Relaxed crystal structures

Hf7RuO16 (P1), relaxed in r2SCAN:
{"group": "P1", "cell": {"a": 7.206, "b": 7.384, "c": 7.312, "alpha": 57.08, "beta": 60.04, "gamma": 59.42}, "sites": [["Ru", "1a", 0.1088, 0.9251, 0.1492], ["Hf", "1a", 0.6003, 0.4022, 0.6356], ["Hf", "1a", 0.1493, 0.3468, 0.6246], ["Hf", "1a", 0.6672, 0.8468, 0.1164], ["Hf", "1a", 0.123, 0.8834, 0.6522], ["Hf", "1a", 0.6152, 0.3934, 0.1424], ["Hf", "1a", 0.1344, 0.3668, 0.1051], ["Hf", "1a", 0.6337, 0.869, 0.5996], ["O", "1a", 0.3423, 0.0334, 0.0977], ["O", "1a", 0.8252, 0.5257, 0.6174], ["O", "1a", 0.2667, 0.6035, 0.2751], ["O", "1a", 0.7815, 0.0807, 0.7827], ["O", "1a", 0.1526, 0.2165, 0.4257], ["O", "1a", 0.6541, 0.7116, 0.9214], ["O", "1a", 0.4604, 0.3947, 0.9762], ["O", "1a", 0.9608, 0.9113, 0.4678], ["O", "1a", 0.7603, -0.0034, 0.2197], ["O", "1a", 0.248, 0.5061, 0.7137], ["O", "1a", 0.7584, 0.4851, 0.2876], ["O", "1a", 0.2521, 0.9831, 0.7977], ["O", "1a", 0.0225, 0.7083, -0.0063], ["O", "1a", 0.5198, 0.2256, 0.4991], ["O", "1a", 0.4748, 0.783, 0.4926], ["O", "1a", 0.975, 0.274, 1.0003]]}

PdHf7O16 (P1), relaxed in r2SCAN:
{"group": "P1", "cell": {"a": 7.327, "b": 6.814, "c": 7.381, "alpha": 60.37, "beta": 65.09, "gamma": 62.81}, "sites": [["Pd", "1a", 0.0913, 0.9517, 0.1527], ["Hf", "1a", 0.5921, 0.4315, 0.6252], ["Hf", "1a", 0.1543, 0.4135, 0.566], ["Hf", "1a", 0.6672, 0.9086, 0.0582], ["Hf", "1a", 0.1331, 0.8861, 0.6782], ["Hf", "1a", 0.6246, 0.3925, 0.1635], ["Hf", "1a", 0.1952, 0.3794, 0.1038], ["Hf", "1a", 0.6962, 0.8751, 0.5984], ["O", "1a", 0.3421, 0.0276, 0.0972], ["O", "1a", 0.8369, 0.5218, 0.6047], ["O", "1a", 0.2637, 0.5813, 0.2172], ["O", "1a", 0.7764, 0.0715, 0.7168], ["O", "1a", 0.1556, 0.2044, 0.4287], ["O", "1a", 0.6519, 0.7036, 0.9195], ["O", "1a", 0.5313, 0.3067, 0.9861], ["O", "1a", 1.0407, 0.8126, 0.4796], ["O", "1a", 0.7682, 0.9822, 0.2447], ["O", "1a", 0.2609, 0.4892, 0.7458], ["O", "1a", 0.6297, 0.5967, 0.3068], ["O", "1a", 0.1232, 1.0902, 0.8298], ["O", "1a", -0.0089, 0.7138, 0.9934], ["O", "1a", 0.5027, 0.2355, 0.4991], ["O", "1a", 0.4519, 0.783, 0.6259], ["O", "1a", 0.947, 0.2799, 0.1345]]}

HfO2 (P21/c), no spin, relaxed in r2SCAN:
{"group": "P2_1/c", "cell": {"a": 5.114, "b": 5.182, "c": 5.295, "beta": 99.47}, "sites": [["Hf", "4e", 0.2238, 0.0418, 0.2918], ["O", "4e", 0.052, 0.7423, 0.5215], ["O", "4e", 0.4299, 0.1662, 0.656]]}

BiHf7O16 (P1), relaxed in r2SCAN:
{"group": "P1", "cell": {"a": 14.389, "b": 7.363, "c": 7.325, "alpha": 58.73, "beta": 60.88, "gamma": 60.66}, "sites": [["Bi", "1a", 0.0533, 0.9029, 0.1344], ["Bi", "1a", 0.5556, 0.8931, 0.1334], ["Hf", "1a", 0.2996, 0.4023, 0.6326], ["Hf", "1a", 0.8016, 0.395, 0.6312], ["Hf", "1a", 0.0718, 0.355, 0.6214], ["Hf", "1a", 0.5745, 0.3484, 0.6159], ["Hf", "1a", 0.3283, 0.8509, 0.1124], ["Hf", "1a", 0.8269, 0.8474, 0.1133], ["Hf", "1a", 0.0596, 0.8825, 0.6495], ["Hf", "1a", 0.5597, 0.8868, 0.6415], ["Hf", "1a", 0.3102, 0.3814, 0.1492], ["Hf", "1a", 0.8086, 0.381, 0.1532], ["Hf", "1a", 0.068, 0.3723, 0.1028], ["Hf", "1a", 0.5681, 0.3719, 0.0917], ["Hf", "1a", 0.3157, 0.8677, 0.6004], ["Hf", "1a", 0.813, 0.8644, 0.6016], ["O", "1a", 0.1648, 0.0364, 0.106], ["O", "1a", 0.673, 0.0481, 0.0897], ["O", "1a", 0.4143, 0.5354, 0.5985], ["O", "1a", 0.9148, 0.533, 0.6004], ["O", "1a", 0.1395, 0.5759, 0.293], ["O", "1a", 0.6494, 0.5483, 0.3053], ["O", "1a", 0.3892, 0.0863, 0.7902], ["O", "1a", 0.8935, 0.0769, 0.7875], ["O", "1a", 0.0743, 0.2115, 0.4248], ["O", "1a", 0.5671, 0.2184, 0.4168], ["O", "1a", 0.3117, 0.7216, 0.9273], ["O", "1a", 0.8212, 0.7116, 0.9241], ["O", "1a", 0.2276, 0.4084, 0.9674], ["O", "1a", 0.7328, 0.4075, 0.9627], ["O", "1a", 0.4731, 0.8918, 0.4931], ["O", "1a", 0.981, 0.8949, 0.4724], ["O", "1a", 0.3522, 0.0284, 0.2285], ["O", "1a", 0.8715, 0.0065, 0.2216], ["O", "1a", 0.1172, 0.5105, 0.7252], ["O", "1a", 0.6273, 0.4999, 0.7146], ["O", "1a", 0.3749, 0.4956, 0.2803], ["O", "1a", 0.8824, 0.4887, 0.2761], ["O", "1a", 0.1252, 0.995, 0.7806], ["O", "1a", 0.6356, 0.9949, 0.7492], ["O", "1a", 0.0142, 0.7215, 0.0067], ["O", "1a", 0.5089, 0.7176, -0.0118], ["O", "1a", 0.2591, 0.2272, 0.5141], ["O", "1a", 0.773, 0.2087, 0.5111], ["O", "1a", 0.2331, 0.7748, 0.5001], ["O", "1a", 0.7372, 0.7773, 0.4807], ["O", "1a", 0.4824, 0.3, 0.9822], ["O", "1a", 0.9875, 0.2775, 0.992]]}

PdHf7O16 (Cc), relaxed in r2SCAN:
{"group": "Cc", "cell": {"a": 10.146, "b": 10.575, "c": 11.095, "beta": 115.55}, "sites": [["Pd", "4a", 0.0798, 0.9145, 0.122], ["Hf", "4a", 0.5561, 0.8909, 0.1155], ["Hf", "4a", 0.3112, 0.8892, 0.6172], ["Hf", "4a", 0.8075, 0.8956, 0.6154], ["Hf", "4a", 0.1932, 0.1437, 0.3874], ["Hf", "4a", 0.695, 0.145, 0.3795], ["Hf", "4a", 0.4439, 0.1428, 0.8863], ["Hf", "4a", 0.9393, 0.1405, 0.8768], ["O", "4a", 0.2948, 0.9384, 0.2159], ["O", "4a", 0.7799, 0.9438, 0.2189], ["O", "4a", 0.5331, 0.9408, 0.7148], ["O", "4a", 0.0403, 0.9395, 0.7152], ["O", "4a", 0.3174, 0.1954, 0.2811], ["O", "4a", 0.8244, 0.1911, 0.2814], ["O", "4a", 0.5726, 0.1951, 0.785], ["O", "4a", 0.064, 0.1856, 0.7729], ["O", "4a", 0.6169, 0.9863, 0.4813], ["O", "4a", 0.116, 0.9881, 0.4833], ["O", "4a", 0.8687, 0.9793, 0.9881], ["O", "4a", 0.3661, 0.9825, 0.9807], ["O", "4a", 0.3603, 0.2249, 0.0004], ["O", "4a", 0.8768, 0.2352, 0.0152], ["O", "4a", 0.6238, 0.237, 0.5103], ["O", "4a", 0.1243, 0.2325, 0.5216]]}

Hf7AsO16 (P1), relaxed in r2SCAN:
{"group": "P1", "cell": {"a": 14.367, "b": 7.381, "c": 7.302, "alpha": 57.42, "beta": 60.35, "gamma": 60.26}, "sites": [["As", "1a", 0.0547, 0.9185, 0.1544], ["As", "1a", 0.5667, 0.8816, 0.1701], ["Hf", "1a", 0.2986, 0.4058, 0.6306], ["Hf", "1a", 0.802, 0.399, 0.6349], ["Hf", "1a", 0.0699, 0.345, 0.6385], ["Hf", "1a", 0.5756, 0.3422, 0.6236], ["Hf", "1a", 0.3323, 0.8545, 0.1083], ["Hf", "1a", 0.8328, 0.8446, 0.1128], ["Hf", "1a", 0.0605, 0.8818, 0.65], ["Hf", "1a", 0.5635, 0.8906, 0.6472], ["Hf", "1a", 0.3074, 0.3882, 0.1416], ["Hf", "1a", 0.8094, 0.3987, 0.1349], ["Hf", "1a", 0.0672, 0.3689, 0.111], ["Hf", "1a", 0.5617, 0.3695, 0.0961], ["Hf", "1a", 0.3222, 0.8691, 0.5881], ["Hf", "1a", 0.8167, 0.8713, 0.5939], ["O", "1a", 0.1594, 0.0158, 0.1218], ["O", "1a", 0.6619, 0.0169, 0.1159], ["O", "1a", 0.4168, 0.5353, 0.5939], ["O", "1a", 0.9083, 0.5181, 0.6375], ["O", "1a", 0.1204, 0.6213, 0.2646], ["O", "1a", 0.6479, 0.5873, 0.2937], ["O", "1a", 0.3894, 0.0831, 0.7791], ["O", "1a", 0.887, 0.0771, 0.78], ["O", "1a", 0.0766, 0.2129, 0.4352], ["O", "1a", 0.5662, 0.225, 0.4199], ["O", "1a", 0.3169, 0.726, 0.9157], ["O", "1a", 0.8235, 0.7165, 0.9202], ["O", "1a", 0.2261, 0.4051, 0.9661], ["O", "1a", 0.731, 0.3702, 0.9925], ["O", "1a", 0.4847, 0.8971, 0.4647], ["O", "1a", 0.9861, 0.9136, 0.452], ["O", "1a", 0.3464, 0.038, 0.2225], ["O", "1a", 0.9044, 0.957, 0.213], ["O", "1a", 0.1213, 0.5052, 0.7121], ["O", "1a", 0.6304, 0.4952, 0.7165], ["O", "1a", 0.3714, 0.496, 0.2811], ["O", "1a", 0.8808, 0.4882, 0.2891], ["O", "1a", 0.1049, 0.9858, 0.8399], ["O", "1a", 0.6383, 0.9874, 0.7565], ["O", "1a", 0.0066, 0.7046, -0.0176], ["O", "1a", 0.5092, 0.7109, 0.9897], ["O", "1a", 0.2536, 0.2278, 0.5105], ["O", "1a", 0.7681, 0.2187, 0.4851], ["O", "1a", 0.2329, 0.7747, 0.5146], ["O", "1a", 0.7407, 0.7869, 0.4782], ["O", "1a", 0.4797, 0.3043, 0.9791], ["O", "1a", 0.9869, 0.2681, 0.0164]]}

Hf7OsO16 (P1), relaxed in r2SCAN:
{"group": "P1", "cell": {"a": 7.115, "b": 7.218, "c": 7.239, "alpha": 58.92, "beta": 60.87, "gamma": 60.57}, "sites": [["Os", "1a", 0.0985, 0.9162, 0.1267], ["Hf", "1a", 0.5983, 0.4002, 0.6331], ["Hf", "1a", 0.1485, 0.3571, 0.6127], ["Hf", "1a", 0.652, 0.8509, 0.1184], ["Hf", "1a", 0.1182, 0.8831, 0.6528], ["Hf", "1a", 0.6129, 0.3902, 0.146], ["Hf", "1a", 0.129, 0.3685, 0.1032], ["Hf", "1a", 0.64, 0.8675, 0.5978], ["O", "1a", 0.3181, 0.0223, 0.1118], ["O", "1a", 0.8226, 0.5265, 0.6095], ["O", "1a", 0.2804, 0.5872, 0.2792], ["O", "1a", 0.7784, 0.0752, 0.7855], ["O", "1a", 0.1483, 0.2112, 0.4233], ["O", "1a", 0.6586, 0.7102, 0.9197], ["O", "1a", 0.4617, 0.3837, 0.9749], ["O", "1a", 0.9671, 0.8914, 0.4672], ["O", "1a", 0.7495, 0.011, 0.2199], ["O", "1a", 0.2371, 0.5141, 0.7261], ["O", "1a", 0.7634, 0.489, 0.278], ["O", "1a", 0.2643, 0.9868, 0.7814], ["O", "1a", 0.0281, 0.7262, 0.0184], ["O", "1a", 0.5241, 0.2285, 0.5052], ["O", "1a", 0.4741, 0.7827, 0.4857], ["O", "1a", 0.9745, 0.277, 0.9824]]}

AuHf7O16 (P1), relaxed in r2SCAN:
{"group": "P1", "cell": {"a": 10.521, "b": 7.295, "c": 7.312, "alpha": 57.44, "beta": 44.15, "gamma": 43.38}, "sites": [["Au", "1a", 0.8566, 0.8859, 0.0958], ["Hf", "1a", 0.2836, 0.9161, 0.6377], ["Hf", "1a", 0.2999, 0.9204, 0.1577], ["Hf", "1a", 0.3062, 0.363, 0.6272], ["Hf", "1a", 0.3286, 0.3751, 0.1424], ["Hf", "1a", 0.7659, 0.9244, 0.6454], ["Hf", "1a", 0.7912, 0.3859, 0.6455], ["Hf", "1a", 0.8251, 0.3845, 0.1426], ["O", "1a", 0.0056, 0.7282, 0.27], ["O", "1a", 0.1406, 0.1994, 0.3983], ["O", "1a", 0.1741, 0.7255, 0.6954], ["O", "1a", 0.2027, 0.0987, 0.901], ["O", "1a", 0.3296, 0.5777, 0.2648], ["O", "1a", 0.407, 0.1896, 0.8992], ["O", "1a", 0.4159, 0.1255, 0.4065], ["O", "1a", 0.4682, 0.5642, 0.7715], ["O", "1a", 0.5121, 0.7359, 0.2648], ["O", "1a", 0.637, 0.7192, 0.7814], ["O", "1a", 0.6382, 0.2194, 0.4064], ["O", "1a", 0.7043, 0.0959, 0.9041], ["O", "1a", 0.8313, 0.5791, 0.2728], ["O", "1a", 0.9152, 0.1733, 0.8993], ["O", "1a", 0.9347, 0.1153, 0.4004], ["O", "1a", 0.9638, 0.5722, 0.7715]]}

AuHf7O16 (P1), no spin, relaxed in r2SCAN:
{"group": "P1", "cell": {"a": 14.562, "b": 7.376, "c": 7.259, "alpha": 57.11, "beta": 60.27, "gamma": 59.63}, "sites": [["Au", "1a", 0.0531, 0.938, 0.1403], ["Au", "1a", 0.5638, 0.9132, 0.1389], ["Hf", "1a", 0.2965, 0.3992, 0.6341], ["Hf", "1a", 0.7945, 0.3872, 0.6517], ["Hf", "1a", 0.0716, 0.3601, 0.6127], ["Hf", "1a", 0.5738, 0.3475, 0.6213], ["Hf", "1a", 0.3359, 0.8434, 0.1147], ["Hf", "1a", 0.8348, 0.8514, 0.106], ["Hf", "1a", 0.0645, 0.8791, 0.6523], ["Hf", "1a", 0.5603, 0.8795, 0.6493], ["Hf", "1a", 0.3075, 0.3865, 0.1449], ["Hf", "1a", 0.8055, 0.3983, 0.15], ["Hf", "1a", 0.066, 0.3754, 0.1049], ["Hf", "1a", 0.5698, 0.3718, 0.0958], ["Hf", "1a", 0.3186, 0.8686, 0.5889], ["Hf", "1a", 0.8124, 0.8593, 0.6017], ["O", "1a", 0.1726, 0.0368, 0.0895], ["O", "1a", 0.7053, 0.1165, 0.004], ["O", "1a", 0.4155, 0.5262, 0.6057], ["O", "1a", 0.9148, 0.5346, 0.5986], ["O", "1a", 0.1351, 0.6004, 0.2808], ["O", "1a", 0.6409, 0.5826, 0.2895], ["O", "1a", 0.3926, 0.0797, 0.7771], ["O", "1a", 0.9069, 0.0867, 0.7696], ["O", "1a", 0.0858, 0.2098, 0.4186], ["O", "1a", 0.5801, 0.2093, 0.419], ["O", "1a", 0.327, 0.7124, 0.9158], ["O", "1a", 0.8304, 0.716, 0.9184], ["O", "1a", 0.2257, 0.4139, 0.9629], ["O", "1a", 0.7311, 0.4555, 0.9443], ["O", "1a", 0.4797, 0.9081, 0.4591], ["O", "1a", 0.9796, 0.9163, 0.4653], ["O", "1a", 0.3463, 0.0385, 0.2225], ["O", "1a", 0.8799, 0.9996, 0.2189], ["O", "1a", 0.118, 0.5097, 0.7191], ["O", "1a", 0.6163, 0.5208, 0.7106], ["O", "1a", 0.3803, 0.4809, 0.2838], ["O", "1a", 0.8796, 0.4767, 0.2924], ["O", "1a", 0.1238, 0.9874, 0.7982], ["O", "1a", 0.6306, 0.972, 0.7926], ["O", "1a", 0.0098, 0.7124, -0.0002], ["O", "1a", 0.5088, 0.7129, 0.9979], ["O", "1a", 0.2573, 0.2297, 0.5106], ["O", "1a", 0.7594, 0.2158, 0.5102], ["O", "1a", 0.2377, 0.7701, 0.4975], ["O", "1a", 0.7355, 0.7887, 0.4728], ["O", "1a", 0.4911, 0.2617, 1.0005], ["O", "1a", 0.9866, 0.279, -0.0053]]}

NiHf7O16 (C2/c), relaxed in r2SCAN:
{"group": "C2/c", "cell": {"a": 10.282, "b": 11.22, "c": 10.892, "beta": 116.84}, "sites": [["Ni", "4e", 0, 0.0796, 0.25], ["Hf", "4e", 0, 0.5954, 0.25], ["Hf", "8f", 0.1228, 0.157, 0.0092], ["Hf", "8f", 0.1291, 0.3432, 0.4964], ["Hf", "8f", 0.2445, 0.087, 0.7519], ["O", "8f", 0.0161, 0.1944, 0.1262], ["O", "8f", 0.0185, 0.2966, 0.6089], ["O", "8f", 0.0234, 0.0403, 0.6376], ["O", "8f", 0.0374, 0.452, 0.1345], ["O", "8f", 0.2054, 0.0622, 0.3529], ["O", "8f", 0.2141, 0.451, 0.8683], ["O", "8f", 0.2285, 0.2002, 0.8865], ["O", "8f", 0.2433, 0.3064, 0.3914]]}

Hf7IO16 (P1), no spin, relaxed in r2SCAN:
{"group": "P1", "cell": {"a": 14.529, "b": 7.35, "c": 7.326, "alpha": 58.34, "beta": 60.57, "gamma": 60.47}, "sites": [["I", "1a", 0.0541, 0.9016, 0.159], ["I", "1a", 0.5382, 0.8205, 0.205], ["Hf", "1a", 0.299, 0.4043, 0.6318], ["Hf", "1a", 0.7977, 0.3976, 0.6369], ["Hf", "1a", 0.0718, 0.3511, 0.6207], ["Hf", "1a", 0.5734, 0.3283, 0.6462], ["Hf", "1a", 0.3308, 0.8461, 0.1041], ["Hf", "1a", 0.8272, 0.8558, 0.1104], ["Hf", "1a", 0.0604, 0.8876, 0.6553], ["Hf", "1a", 0.5637, 0.8872, 0.637], ["Hf", "1a", 0.3135, 0.3833, 0.1363], ["Hf", "1a", 0.8109, 0.3808, 0.1528], ["Hf", "1a", 0.0616, 0.3823, 0.1007], ["Hf", "1a", 0.5693, 0.3658, 0.0915], ["Hf", "1a", 0.3075, 0.8717, 0.6023], ["Hf", "1a", 0.8054, 0.8659, 0.6081], ["O", "1a", 0.1576, 0.0203, 0.1168], ["O", "1a", 0.6861, 0.0787, 0.0596], ["O", "1a", 0.407, 0.5183, 0.633], ["O", "1a", 0.9175, 0.5425, 0.5908], ["O", "1a", 0.1408, 0.5953, 0.2908], ["O", "1a", 0.6567, 0.5668, 0.3218], ["O", "1a", 0.3842, 0.0809, 0.7759], ["O", "1a", 0.9003, 0.0895, 0.7805], ["O", "1a", 0.0769, 0.2187, 0.4155], ["O", "1a", 0.567, 0.2283, 0.4195], ["O", "1a", 0.3114, 0.7246, 0.923], ["O", "1a", 0.8279, 0.7164, 0.9172], ["O", "1a", 0.2234, 0.4009, 0.9757], ["O", "1a", 0.7278, 0.4458, 0.956], ["O", "1a", 0.4757, 0.8965, 0.4719], ["O", "1a", 0.9829, 0.9136, 0.456], ["O", "1a", 0.3588, 0.0287, 0.212], ["O", "1a", 0.8546, 1.0283, 0.233], ["O", "1a", 0.1191, 0.5095, 0.7195], ["O", "1a", 0.6235, 0.5044, 0.7179], ["O", "1a", 0.3739, 0.4966, 0.2804], ["O", "1a", 0.882, 0.4801, 0.2838], ["O", "1a", 0.1306, 0.9908, 0.7727], ["O", "1a", 0.6314, 0.981, 0.7587], ["O", "1a", 0.0096, 0.7199, 0.0008], ["O", "1a", 0.503, 0.7205, 0.9713], ["O", "1a", 0.2592, 0.2281, 0.4985], ["O", "1a", 0.7652, 0.2099, 0.528], ["O", "1a", 0.2344, 0.7796, 0.4923], ["O", "1a", 0.7359, 0.7726, 0.4802], ["O", "1a", 0.4829, 0.2975, 0.987], ["O", "1a", 0.9871, 0.2772, -0.0082]]}

NiHf7O16 (P1), no spin, relaxed in r2SCAN:
{"group": "P1", "cell": {"a": 7.289, "b": 6.798, "c": 7.329, "alpha": 60.04, "beta": 65.01, "gamma": 62.69}, "sites": [["Ni", "1a", 0.0841, 0.9549, 0.149], ["Hf", "1a", 0.5863, 0.4334, 0.6216], ["Hf", "1a", 0.1485, 0.4209, 0.5583], ["Hf", "1a", 0.6551, 0.9081, 0.0564], ["Hf", "1a", 0.126, 0.888, 0.677], ["Hf", "1a", 0.6232, 0.3902, 0.1549], ["Hf", "1a", 0.1832, 0.3767, 0.1032], ["Hf", "1a", 0.6935, 0.8784, 0.5888], ["O", "1a", 0.3229, 0.0202, 0.1044], ["O", "1a", 0.8293, 0.5186, 0.6119], ["O", "1a", 0.2477, 0.5954, 0.2098], ["O", "1a", 0.7683, 0.0728, 0.7125], ["O", "1a", 0.1425, 0.2104, 0.4295], ["O", "1a", 0.6391, 0.708, 0.9143], ["O", "1a", 0.5193, 0.3019, 0.9882], ["O", "1a", 1.0359, 0.8203, 0.466], ["O", "1a", 0.7773, -0.0219, 0.2321], ["O", "1a", 0.2556, 0.4908, 0.7407], ["O", "1a", 0.6325, 0.5885, 0.3015], ["O", "1a", 0.1186, 1.0798, 0.8393], ["O", "1a", -0.0219, 0.7093, -0.0118], ["O", "1a", 0.4945, 0.2363, 0.4902], ["O", "1a", 0.4482, 0.7893, 0.6091], ["O", "1a", 0.9453, 0.2651, 1.1328]]}

PbHf7O16 (P1), relaxed in r2SCAN:
{"group": "P1", "cell": {"a": 7.183, "b": 7.352, "c": 7.305, "alpha": 58.54, "beta": 60.72, "gamma": 60.44}, "sites": [["Pb", "1a", 0.108, 0.8997, 0.1337], ["Hf", "1a", 0.6009, 0.3979, 0.6338], ["Hf", "1a", 0.1472, 0.3517, 0.6193], ["Hf", "1a", 0.6551, 0.8476, 0.1159], ["Hf", "1a", 0.119, 0.8828, 0.6478], ["Hf", "1a", 0.6195, 0.382, 0.1499], ["Hf", "1a", 0.1358, 0.3701, 0.1], ["Hf", "1a", 0.6309, 0.8651, 0.6017], ["O", "1a", 0.3394, 0.0416, 0.0965], ["O", "1a", 0.8285, 0.532, 0.6016], ["O", "1a", 0.2866, 0.5685, 0.2948], ["O", "1a", 0.7827, 0.0797, 0.7875], ["O", "1a", 0.1469, 0.2121, 0.4231], ["O", "1a", 0.6418, 0.7131, 0.9246], ["O", "1a", 0.462, 0.4044, 0.9671], ["O", "1a", 0.9556, 0.8939, 0.4804], ["O", "1a", 0.7347, 0.0127, 0.2225], ["O", "1a", 0.2448, 0.5069, 0.7199], ["O", "1a", 0.7598, 0.4883, 0.2806], ["O", "1a", 0.2596, 0.9905, 0.7743], ["O", "1a", 0.0258, 0.7185, 0.0013], ["O", "1a", 0.5275, 0.2193, 0.5106], ["O", "1a", 0.4716, 0.7781, 0.4896], ["O", "1a", 0.972, 0.2861, 0.9871]]}

PdHf7O16 (P1), relaxed in r2SCAN:
{"group": "P1", "cell": {"a": 7.319, "b": 7.341, "c": 11.095, "alpha": 107.54, "beta": 107.45, "gamma": 92.34}, "sites": [["Pd", "1a", 0.1642, 1.0006, 0.1223], ["Pd", "1a", 0.2464, 0.4142, 0.119], ["Hf", "1a", 0.6717, 0.4506, 0.1181], ["Hf", "1a", 0.4153, 0.2017, 0.6168], ["Hf", "1a", 0.9184, 0.702, 0.6151], ["Hf", "1a", 0.9508, 0.1655, 0.6149], ["Hf", "1a", 0.4518, 0.6683, 0.6165], ["Hf", "1a", 0.7014, 0.9135, 0.117], ["Hf", "1a", 0.0594, 0.3408, 0.3815], ["Hf", "1a", 0.5531, 0.844, 0.3815], ["Hf", "1a", 0.2941, 0.579, 0.8847], ["Hf", "1a", 0.7929, 0.0853, 0.881], ["Hf", "1a", 0.3275, 0.0398, 0.8821], ["Hf", "1a", 0.8343, 0.5502, 0.884], ["Hf", "1a", 0.5964, 0.3082, 0.3907], ["Hf", "1a", 0.089, 0.8036, 0.3723], ["O", "1a", 0.3681, 0.2352, 0.2165], ["O", "1a", 0.8399, 0.7246, 0.2168], ["O", "1a", 0.5901, 0.4768, 0.716], ["O", "1a", 0.0874, 0.977, 0.7192], ["O", "1a", 0.2273, 0.3397, 0.7178], ["O", "1a", 0.7262, 0.8378, 0.7188], ["O", "1a", 0.4809, 0.6097, 0.2125], ["O", "1a", 0.9775, 0.1018, 0.2154], ["O", "1a", 0.1347, 0.5088, 0.272], ["O", "1a", 0.6385, 0.023, 0.287], ["O", "1a", 0.3691, 0.7607, 0.7813], ["O", "1a", 0.8683, 0.2544, 0.7777], ["O", "1a", 0.5021, 0.1144, 0.7786], ["O", "1a", 0.0131, 0.6261, 0.7829], ["O", "1a", 0.7698, 0.3807, 0.2847], ["O", "1a", 0.2624, 0.8917, 0.2765], ["O", "1a", 0.6298, 0.6086, 0.4806], ["O", "1a", 0.1285, 0.1066, 0.4794], ["O", "1a", 0.8951, 0.8498, 0.993], ["O", "1a", 0.3829, 0.3464, 0.9827], ["O", "1a", 0.5961, 0.6377, 0.9809], ["O", "1a", 0.0965, 0.1408, 0.9903], ["O", "1a", 0.8554, 0.8801, 0.4814], ["O", "1a", 0.3592, 0.3792, 0.4806], ["O", "1a", 0.1336, 0.5698, 0.0058], ["O", "1a", 0.635, 0.1037, 0.0139], ["O", "1a", 0.3953, 0.8742, 0.5126], ["O", "1a", 0.8998, 0.3785, 0.5201], ["O", "1a", 0.6265, 0.1475, 0.52], ["O", "1a", 0.1239, 0.6463, 0.5103], ["O", "1a", 0.8255, 0.3814, -0.0026], ["O", "1a", 0.3455, 0.8898, 0.0187]]}

PdHf7O16 (C2/c), relaxed in r2SCAN:
{"group": "C2/c", "cell": {"a": 10.421, "b": 11.388, "c": 10.982, "beta": 117.55}, "sites": [["Pd", "4e", 0, 0.0772, 0.25], ["Hf", "4e", 0, 0.5926, 0.25], ["Hf", "8f", 0.1257, 0.16, 0.0065], ["Hf", "8f", 0.1258, 0.3378, 0.4967], ["Hf", "8f", 0.2501, 0.087, 0.7524], ["O", "8f", 0.0183, 0.1956, 0.1201], ["O", "8f", 0.0164, 0.3, 0.6097], ["O", "8f", 0.0274, 0.0481, 0.6358], ["O", "8f", 0.032, 0.4491, 0.1357], ["O", "8f", 0.2166, 0.0588, 0.3591], ["O", "8f", 0.2167, 0.4472, 0.8637], ["O", "8f", 0.2307, 0.1971, 0.8871], ["O", "8f", 0.2391, 0.3067, 0.3899]]}

Hf7AsO16 (P1), relaxed in r2SCAN:
{"group": "P1", "cell": {"a": 14.607, "b": 6.815, "c": 7.407, "alpha": 60.39, "beta": 65.5, "gamma": 63.1}, "sites": [["As", "1a", 0.0482, 0.9567, 0.1436], ["As", "1a", 0.5571, 0.986, 0.0896], ["Hf", "1a", 0.2946, 0.4314, 0.6286], ["Hf", "1a", 0.7979, 0.4301, 0.6217], ["Hf", "1a", 0.0773, 0.4255, 0.5623], ["Hf", "1a", 0.5769, 0.4293, 0.5485], ["Hf", "1a", 0.3325, 0.9075, 0.0655], ["Hf", "1a", 0.8358, 0.9098, 0.054], ["Hf", "1a", 0.0665, 0.8852, 0.6764], ["Hf", "1a", 0.5652, 0.8871, 0.667], ["Hf", "1a", 0.318, 0.3859, 0.1643], ["Hf", "1a", 0.814, 0.3917, 0.163], ["Hf", "1a", 0.0953, 0.3828, 0.1061], ["Hf", "1a", 0.6016, 0.3846, 0.0988], ["Hf", "1a", 0.3479, 0.8753, 0.5984], ["Hf", "1a", 0.8494, 0.8724, 0.6005], ["O", "1a", 0.1622, 0.0164, 0.1171], ["O", "1a", 0.6706, 0.0373, 0.0855], ["O", "1a", 0.4166, 0.5198, 0.6075], ["O", "1a", 0.92, 0.5162, 0.6167], ["O", "1a", 0.115, 0.6242, 0.2127], ["O", "1a", 0.6489, 0.5363, 0.2231], ["O", "1a", 0.3845, 0.0742, 0.7268], ["O", "1a", 0.8915, 0.07, 0.7166], ["O", "1a", 0.0801, 0.2126, 0.4318], ["O", "1a", 0.5674, 0.2102, 0.4217], ["O", "1a", 0.3196, 0.7078, 0.9241], ["O", "1a", 0.8233, 0.7089, 0.9196], ["O", "1a", 0.258, 0.3207, 0.9862], ["O", "1a", 0.7737, 0.2978, 0.9827], ["O", "1a", 0.0215, 0.8215, 0.4716], ["O", "1a", 0.5124, 0.7978, 0.5089], ["O", "1a", 0.3598, 1.0035, 0.26], ["O", "1a", 0.9027, 0.9658, 0.2324], ["O", "1a", 0.1265, 0.487, 0.7508], ["O", "1a", 0.6365, 0.4854, 0.7413], ["O", "1a", 0.3195, 0.5908, 0.3066], ["O", "1a", 0.8198, 0.5968, 0.3028], ["O", "1a", 0.0615, 0.0673, 0.8587], ["O", "1a", 0.5724, 0.1029, 0.8026], ["O", "1a", 0.4986, 0.7232, 0.9905], ["O", "1a", 0.9945, 0.7093, 0.9864], ["O", "1a", 0.2477, 0.2493, 0.5014], ["O", "1a", 0.7596, 0.2284, 0.4968], ["O", "1a", 0.2228, 0.7802, 0.6306], ["O", "1a", 0.7285, 0.7902, 0.6087], ["O", "1a", 0.4784, 0.2842, 0.1067], ["O", "1a", 0.979, 0.2583, 0.1449]]}
